Relaxed structures from a DFT study of CH3C(CH2)CH3 adsorbed on Al/Co-terminated CoAl(110)

They can include metastable forms and reference structures, such as a clean host or a free molecule. Learned potentials proposed many of the starting structures, and made any amorphous part.

A slab (Al32C4Co32H8), relaxed in rev-vdW-DF2 with the first 32 atoms held:
76
Lattice="9.8332 0 0 -3.2777 9.2708 0 0 0 22.5" pbc="T T F"
Al 0 0 6
Co 2.458 0 6
Al 4.917 0 6
Co 7.375 0 6
Co -0.819 2.318 6
Al 1.639 2.318 6
Co 4.097 2.318 6
Al 6.555 2.318 6
Al -1.639 4.635 6
Co 0.819 4.635 6
Al 3.278 4.635 6
Co 5.736 4.635 6
Co -2.458 6.953 6
Al 0 6.953 6
Co 2.458 6.953 6
Al 4.917 6.953 6
Co 0.819 1.159 8.007
Al 3.278 1.159 8.007
Co 5.736 1.159 8.007
Al 8.194 1.159 8.007
Al 0 3.477 8.007
Co 2.458 3.477 8.007
Al 4.917 3.477 8.007
Co 7.375 3.477 8.007
Co -0.819 5.794 8.007
Al 1.639 5.794 8.007
Co 4.097 5.794 8.007
Al 6.555 5.794 8.007
Al -1.639 8.112 8.007
Co 0.819 8.112 8.007
Al 3.278 8.112 8.007
Co 5.736 8.112 8.007
Co 2.447 0.002 9.99
Al 4.902 0.011 10.011
Co -0.814 2.306 9.995
Al 1.638 2.318 10.013
Co 4.091 2.328 9.992
Al 6.556 2.322 9.995
Al -1.622 4.623 10.015
Co 0.83 4.634 9.996
Co 5.73 4.646 10.006
Co 2.468 6.944 10
Al 0 6.951 9.996
Al 4.916 6.958 10.03
Co 7.356 6.958 10.005
Co 4.11 9.266 10.003
Al 3.283 4.643 10.052
Al 6.548 9.26 10.069
Co 5.745 1.204 11.916
Co 7.358 3.439 11.93
Co -0.786 5.822 11.924
Co 0.786 8.094 11.925
Co 0.842 1.191 11.959
Co 2.437 3.45 11.954
Al 6.648 5.74 12.046
Al 3.187 8.179 12.023
Al 3.299 1.148 12.14
Al 8.208 1.148 12.119
Al -0.025 3.494 12.144
Al 4.902 3.488 12.111
Al 1.649 5.789 12.133
Co 4.123 5.886 12.053
Al -1.647 8.121 12.085
Co 5.671 8.039 12.179
C 5.351 6.651 13.677
H 4.332 6.112 13.819
H 6.137 5.998 14.124
C 5.39 8.007 14.229
H 3.2 8.193 14.441
H -2.305 7.853 14.695
H 7.384 0.377 14.899
C 4.14 8.547 14.898
H 0.257 0.178 15.024
C 6.62 8.366 15.048
H 4.127 8.213 15.953
H 6.461 8.077 16.105

A slab (Al32C4Co32H8), relaxed in rev-vdW-DF2 with the first 32 atoms held:
76
Lattice="9.8332 0 0 -3.2777 9.2708 0 0 0 22.5" pbc="T T F"
Al 0 0 6
Co 2.458 0 6
Al 4.917 0 6
Co 7.375 0 6
Co -0.819 2.318 6
Al 1.639 2.318 6
Co 4.097 2.318 6
Al 6.555 2.318 6
Al -1.639 4.635 6
Co 0.819 4.635 6
Al 3.278 4.635 6
Co 5.736 4.635 6
Co -2.458 6.953 6
Al 0 6.953 6
Co 2.458 6.953 6
Al 4.917 6.953 6
Co 0.819 1.159 8.007
Al 3.278 1.159 8.007
Co 5.736 1.159 8.007
Al 8.194 1.159 8.007
Al 0 3.477 8.007
Co 2.458 3.477 8.007
Al 4.917 3.477 8.007
Co 7.375 3.477 8.007
Co -0.819 5.794 8.007
Al 1.639 5.794 8.007
Co 4.097 5.794 8.007
Al 6.555 5.794 8.007
Al -1.639 8.112 8.007
Co 0.819 8.112 8.007
Al 3.278 8.112 8.007
Co 5.736 8.112 8.007
Co 7.356 0.014 10.017
Al 1.633 2.317 10.007
Co 4.114 2.305 10.016
Co 9.008 2.319 9.995
Al -1.634 4.642 10.013
Co 0.818 4.636 9.987
Al 3.276 4.64 10.007
Co 5.742 4.634 9.99
Al -0.005 6.947 10.008
Al 4.92 6.95 10.01
Co -2.457 6.953 9.994
Co 2.456 6.956 9.99
Al -3.272 9.27 10.014
Co -0.814 9.268 9.994
Al 4.921 0.007 10.061
Al 6.55 2.311 10.059
Co 0.827 1.161 11.941
Co 2.457 3.473 11.911
Co 7.401 3.514 11.938
Co -0.814 5.798 11.947
Co 4.101 5.791 11.936
Co 0.795 8.06 11.932
Co 5.739 8.107 11.925
Al 8.218 1.145 12.083
Al 3.272 1.156 12.083
Al 0.018 3.483 12.13
Al 4.91 3.496 12.065
Al 1.644 5.772 12.139
Al 6.558 5.807 12.148
Al 3.286 8.09 12.074
Co 5.751 1.161 12.196
Al -1.649 8.111 12.152
C 4.933 1.624 14.042
C 6.193 0.985 14.284
H 4.849 2.683 14.335
H 4.034 1.074 14.366
H 7.307 2.868 14.445
H 2.02 8.284 14.602
H 8.296 1.412 14.756
H 3.804 8.306 14.752
C 7.291 1.853 14.877
C 2.882 8.884 14.934
H 7.118 1.946 15.967
H 2.801 9.014 16.031

A slab (Al32C4Co32H8), relaxed in rev-vdW-DF2 with the first 32 atoms held:
76
Lattice="9.8332 0 0 -3.2777 9.2708 0 0 0 22.5" pbc="T T F"
Al 0 0 6
Co 2.458 0 6
Al 4.917 0 6
Co 7.375 0 6
Co -0.819 2.318 6
Al 1.639 2.318 6
Co 4.097 2.318 6
Al 6.555 2.318 6
Al -1.639 4.635 6
Co 0.819 4.635 6
Al 3.278 4.635 6
Co 5.736 4.635 6
Co -2.458 6.953 6
Al 0 6.953 6
Co 2.458 6.953 6
Al 4.917 6.953 6
Co 0.819 1.159 8.007
Al 3.278 1.159 8.007
Co 5.736 1.159 8.007
Al 8.194 1.159 8.007
Al 0 3.477 8.007
Co 2.458 3.477 8.007
Al 4.917 3.477 8.007
Co 7.375 3.477 8.007
Co -0.819 5.794 8.007
Al 1.639 5.794 8.007
Co 4.097 5.794 8.007
Al 6.555 5.794 8.007
Al -1.639 8.112 8.007
Co 0.819 8.112 8.007
Al 3.278 8.112 8.007
Co 5.736 8.112 8.007
Co 2.442 0.013 10.017
Al 4.922 0.001 10.007
Co 7.38 -0.001 9.994
Co -0.8 2.304 10.017
Co 4.092 2.321 9.994
Al 6.55 2.319 10.014
Co 0.822 4.633 9.99
Al 3.282 4.642 10.009
Co 5.735 4.636 9.994
Al 8.191 4.639 10.011
Al 0.002 6.948 10.007
Al 4.912 6.947 10.013
Co 2.459 6.952 9.987
Co 7.369 6.955 9.991
Al 0.005 0.007 10.059
Al 1.634 2.311 10.061
Co 5.728 1.157 11.94
Co 2.482 3.527 11.933
Co 7.372 3.482 11.925
Co -0.823 5.798 11.936
Co 4.092 5.792 11.947
Co 0.82 8.115 11.911
Co 5.708 8.074 11.937
Al 3.285 1.162 12.082
Al 8.17 1.172 12.082
Al -0.01 3.498 12.075
Al 1.634 5.816 12.138
Al 6.553 5.782 12.149
Al -1.633 8.093 12.067
Al 3.259 8.106 12.13
Co 0.805 1.157 12.196
Al 4.927 3.478 12.152
C 1.615 0.674 14.039
C 0.374 1.349 14.284
H -1.608 8.884 14.335
H 2.53 1.197 14.361
H 5.77 8.766 14.46
H 1.326 3.296 14.592
H 8.093 0.978 14.754
H -0.456 3.325 14.753
C 9.087 0.514 14.883
C 0.45 2.72 14.931
H 9.254 0.427 15.974
H 0.532 2.59 16.028
